Relaxed structures from a DFT study of Ge on Al's site next to a vacancy of N in AlN (P63mc)

They can include metastable forms, forms that only their symmetry keeps from distorting, and reference structures, such as a clean host or a free molecule. Many lattices were held, and may come from another functional. Learned potentials proposed many of the starting structures, and made any amorphous part.

A supercell with the defect (79 Al, 1 Ge and 79 N atoms, charge +2), relaxed in r2SCAN:
159
Lattice="-12.4285 0 0 6.2142 -5.3817 9.9579 -1.5536 13.4542 0" pbc="T T T"
Al -12.438 1.784 0.009
Al -9.311 1.809 0.009
Al -6.195 1.815 0.002
Al -3.105 1.794 0.002
Al -10.875 4.483 0.002
Al -7.77 4.488 -0.001
Al -4.657 4.492 0.012
Al -1.551 4.475 0.002
Al -12.437 7.15 0.001
Al -6.212 7.177 0.01
Al -3.11 7.173 0.01
Al -7.766 9.866 0.008
Al -4.661 9.866 0
Al -1.56 9.851 0.008
Al -6.192 12.562 0
Al -3.101 12.572 0.008
Al -10.897 9.718 0.06
Al -9.196 12.653 0.061
N -10.864 -0.902 1.887
N -7.773 -0.897 1.901
N -4.664 -0.899 1.895
N -1.546 -0.898 1.896
N -9.321 1.791 1.896
N -6.218 1.788 1.897
N -3.105 1.787 1.899
N 0.005 1.787 1.897
N -10.875 4.486 1.899
N -7.773 4.483 1.897
N -4.661 4.487 1.922
N -1.549 4.481 1.9
N -9.326 7.185 1.893
N -6.213 7.176 1.921
N -3.109 7.176 1.92
N 0.002 7.183 1.896
N -10.877 9.874 1.902
N -7.774 9.872 1.899
N -4.66 9.871 1.897
N -1.548 9.87 1.895
Al -10.875 0.915 2.498
Al -7.77 0.915 2.511
Al -4.659 0.898 2.492
Al -1.552 0.897 2.495
Al -9.325 3.592 2.492
Al -6.222 3.585 2.483
Al -3.099 3.581 2.484
Al 0.003 3.586 2.491
Al -10.876 6.277 2.491
Al -7.777 6.275 2.479
Al -4.66 6.278 2.505
Al -1.547 6.272 2.484
Al -9.308 8.964 2.506
Al -6.212 8.98 2.481
Al -3.109 8.977 2.485
Al -0.015 8.962 2.51
Al -10.864 11.656 2.518
Al -7.754 11.655 2.507
Al -4.659 11.664 2.49
Al -1.567 11.655 2.496
N -9.322 -1.793 4.394
N -6.218 -1.787 4.393
N -3.105 -1.787 4.387
N 0.009 -1.787 4.385
N -7.772 0.893 4.395
N -4.662 0.898 4.39
N -1.55 0.896 4.391
N 1.555 0.891 4.386
N -9.325 3.583 4.39
N -6.226 3.578 4.385
N -3.099 3.579 4.386
N 0.002 3.583 4.389
N -7.784 6.275 4.379
N -1.541 6.276 4.386
N 1.553 6.278 4.39
N -9.324 8.973 4.395
N -6.219 8.989 4.38
N -3.101 8.987 4.384
N 0.002 8.972 4.396
N -4.661 6.281 4.462
Al -4.662 4.436 4.931
Al -6.26 7.203 4.919
Al -3.066 7.202 4.932
Al -7.769 -0.895 4.996
Al -4.659 -0.893 4.982
Al -1.55 -0.893 4.982
Al 1.555 -0.893 4.996
Al -9.325 1.793 4.987
Al -6.217 1.784 4.982
Al -3.103 1.784 4.979
Al 0.002 1.792 4.983
Al -7.778 4.479 4.971
Al -1.546 4.479 4.973
Al 1.552 4.482 4.98
Al -9.332 7.175 4.979
Al 0.009 7.175 4.982
Al -7.773 9.877 4.984
Al -4.66 9.879 4.97
Al -1.546 9.879 4.984
Al 1.553 9.868 4.994
N -6.24 7.191 6.845
N -6.212 -3.588 6.883
N -3.108 -3.588 6.874
N 0.002 -3.583 6.882
N 3.108 -3.586 6.886
N -7.768 -0.9 6.889
N -4.661 -0.897 6.879
N -1.552 -0.897 6.881
N 1.556 -0.895 6.888
N -6.217 1.792 6.882
N -3.108 1.796 6.882
N 0.002 1.794 6.882
N 3.106 1.793 6.884
N -7.77 4.486 6.876
N -4.667 4.469 6.867
N -1.557 4.487 6.878
N 1.552 4.485 6.881
N -9.32 7.175 6.882
N -3.095 7.189 6.868
N -0.002 7.176 6.884
Al -4.671 6.285 7.03
Al -7.777 6.274 7.44
Al -6.213 8.981 7.442
Al -6.213 -1.792 7.472
Al -3.107 -1.787 7.463
Al 0.003 -1.786 7.474
Al 3.106 -1.793 7.481
Al -7.773 0.894 7.473
Al -4.661 0.894 7.466
Al -1.55 0.898 7.468
Al 1.553 0.899 7.479
Al -6.23 3.578 7.454
Al -3.099 3.584 7.454
Al 0.002 3.585 7.468
Al 3.101 3.584 7.467
Al -1.545 6.273 7.455
Al 1.554 6.276 7.465
Al -3.106 8.99 7.454
Al 0.002 8.973 7.469
Al 3.106 8.972 7.469
N -4.642 -4.526 9.363
N -1.555 -4.476 9.358
N 1.552 -4.487 9.369
N 4.666 -4.488 9.367
N -6.205 -1.811 9.371
N -3.11 -1.799 9.364
N 0.001 -1.786 9.375
N 3.105 -1.795 9.379
N -4.662 0.899 9.368
N -1.554 0.904 9.372
N 1.553 0.902 9.381
N 4.656 0.892 9.375
N -6.222 3.587 9.358
N -3.122 3.612 9.361
N -0.007 3.593 9.374
N 3.111 3.592 9.371
N -7.724 6.284 9.362
N -1.572 6.28 9.361
N 1.57 6.278 9.367
Ge -6.071 7.093 9.924
Al -3.106 1.781 9.956
